Relaxed surfaces of GaV4S8 (F-43m)

Miller indices refer to the conventional cell with roughly a = 9.5 Å. A slab's termination, or an adsorbate's site, needn't be the most stable one. Unless it was free, the lattice is the bulk crystal's, which may come from another functional.

A (100) slab (3 Ga, 24 S and 12 V atoms), relaxed in PBEsol:
39
Lattice="6.7224 0 0 0 6.7224 0 0 0 26.6832" pbc="T T F"
S 1.919 0 7.212
S 4.803 0 7.212
S 1.678 3.361 7.365
S 5.044 3.361 7.365
V 3.361 1.871 7.778
V 3.361 4.851 7.778
Ga 0 0 8.468
V 1.975 3.361 9.619
V 4.747 3.361 9.619
S 3.361 1.59 9.943
S 0 1.837 9.866
S 0 4.885 9.866
S 3.361 5.133 9.943
S 1.503 3.361 12.041
S 5.219 3.361 12.041
S 1.754 0 12.107
S 4.968 0 12.107
V 0 1.392 12.345
V 0 5.33 12.345
Ga 3.361 3.361 13.342
V 1.392 0 14.338
V 5.33 0 14.338
S 3.361 1.503 14.643
S 0 1.754 14.576
S 0 4.968 14.576
S 3.361 5.219 14.643
S 1.59 3.361 16.741
S 5.133 3.361 16.741
S 1.837 0 16.817
S 4.885 0 16.817
V 3.361 1.975 17.064
V 3.361 4.747 17.064
Ga 0 0 18.215
V 1.871 3.361 18.905
V 4.851 3.361 18.905
S 3.361 1.678 19.318
S 3.361 5.044 19.318
S 0 1.919 19.471
S 0 4.803 19.471

A (210) slab (5 Ga, 40 S and 20 V atoms), relaxed in PBEsol:
65
Lattice="9.5069 0 0 -4.7535 10.6291 0 0 0 26.5734" pbc="T T F"
S 1.54 8.053 7.258
S 5.799 8.122 7.425
V 3.594 8.288 8.03
S -1.334 10.35 8.366
S 3.62 10.417 8.628
Ga 0.045 8.563 8.925
V -3.637 9.922 8.859
S 1.373 1.616 9.333
S 5.939 1.523 9.529
S -1.369 6.862 9.573
V 5.849 7.384 9.603
S 3.603 6.839 9.701
V 3.692 1.502 9.958
V 3.726 9.007 10.432
S -1.414 3.874 10.541
S 3.566 3.689 10.56
S 1.282 9.077 10.817
V 5.797 3.351 10.85
S -3.514 9.138 10.902
Ga -0.008 2.179 11.072
S 6.059 5.776 11.47
S 1.24 5.818 11.561
V 5.726 0.762 11.658
S 3.489 0.389 11.831
S 8.188 0.419 11.768
V -0.981 5.924 11.868
V 3.758 2.532 12.518
S 3.433 8.135 12.744
S -1.26 7.981 12.775
S 5.981 2.636 12.907
S 1.293 2.745 12.876
V 0.976 7.654 12.874
Ga 4.767 6.377 13.287
V 0.976 5.101 13.699
S 1.293 10.01 13.698
S -3.526 10.119 13.667
S 3.433 4.62 13.83
S -1.26 4.774 13.799
V 3.758 10.223 14.055
S 8.243 1.737 14.743
V -0.981 6.831 14.706
S 3.434 1.707 14.805
V 0.973 1.364 14.916
S 1.24 6.937 15.013
S 6.059 6.979 15.103
Ga -0.008 10.575 15.501
S 5.993 3.617 15.671
V -3.71 9.404 15.723
S 1.282 3.678 15.757
S -1.414 8.881 16.032
S 3.566 9.066 16.014
V 3.726 3.748 16.142
V 8.445 0.624 16.615
S 3.603 5.916 16.872
S 1.185 0.602 17.044
V 5.849 5.371 16.971
S -1.369 5.893 17.001
S 6.127 0.51 17.241
Ga 0.045 4.192 17.649
V 5.869 2.833 17.714
S 3.62 2.338 17.946
S 8.173 2.405 18.207
V 3.594 4.467 18.543
S 5.799 4.633 19.148
S 1.54 4.702 19.315

A (511) slab (6 Ga, 48 S and 24 V atoms), relaxed in PBEsol with the first 36 atoms held:
78
Lattice="6.7224 0 0 -3.3612 17.4653 0 0 0 26.7102" pbc="T T F"
S -1.755 14.569 11.076
S 1.755 14.569 11.076
S 0 5.736 11.157
S 3.361 5.952 11.288
V -1.397 7.494 11.391
V 1.397 7.494 11.391
Ga 3.361 10.997 11.355
V 0 15.844 11.7
S 1.85 0.356 11.926
S 4.872 0.356 11.926
S 3.361 8.86 12.11
S 0 9.113 12.112
V 3.361 2.159 12.769
S 1.606 3.572 12.905
S 5.116 3.572 12.905
S 0 12.205 12.986
S 3.361 12.421 13.117
Ga 0 0 13.185
V -1.397 13.962 13.22
V 1.397 13.962 13.22
V 3.361 4.847 13.529
S 1.85 6.825 13.755
S 4.872 6.825 13.755
S 3.361 15.329 13.94
S 0 15.582 13.941
V 3.361 8.628 14.598
S -1.606 10.041 14.735
S 1.606 10.041 14.735
S 3.361 1.208 14.816
S 0 1.424 14.947
V 1.964 2.965 15.05
V 4.758 2.965 15.05
Ga 0 6.469 15.014
V 3.361 11.316 15.359
S -1.85 13.293 15.585
S 1.85 13.293 15.585
V 0 0.641 7.536
S 1.816 1.89 7.456
S 4.906 1.89 7.456
S 1.439 4.983 8.196
S 5.283 4.983 8.196
V 0 3.033 8.266
V 0 6.647 9.19
S 1.714 8.151 9.232
S 5.009 8.151 9.232
S 3.361 16.777 9.304
Ga 3.361 4.624 9.4
S 0 16.914 9.425
V 1.539 1.002 9.557
V 5.184 1.002 9.557
V 0 9.462 9.985
S -1.466 11.385 10.06
S 1.466 11.385 10.06
S 3.361 2.489 10.303
S 0 2.535 10.408
V 0 13.085 11.006
S 0 4.311 15.67
S 3.361 4.589 15.785
V 3.361 15.089 16.402
S -1.604 16.523 16.466
S 1.604 16.523 16.466
S 3.361 7.699 16.677
S 0 7.912 16.831
V 1.888 9.437 16.793
V 4.834 9.437 16.793
Ga 0 12.863 16.922
V 0 0.346 17.151
S 1.511 2.28 17.449
S 5.212 2.28 17.449
S 3.361 10.981 17.616
S 0 10.694 17.675
Ga 3.361 1.292 18.077
S 3.361 14.14 18.463
V -1.893 15.871 18.54
V 1.893 15.871 18.54
S 0 14.372 18.648
S 3.361 17.403 19.404
S 0 17.097 19.554
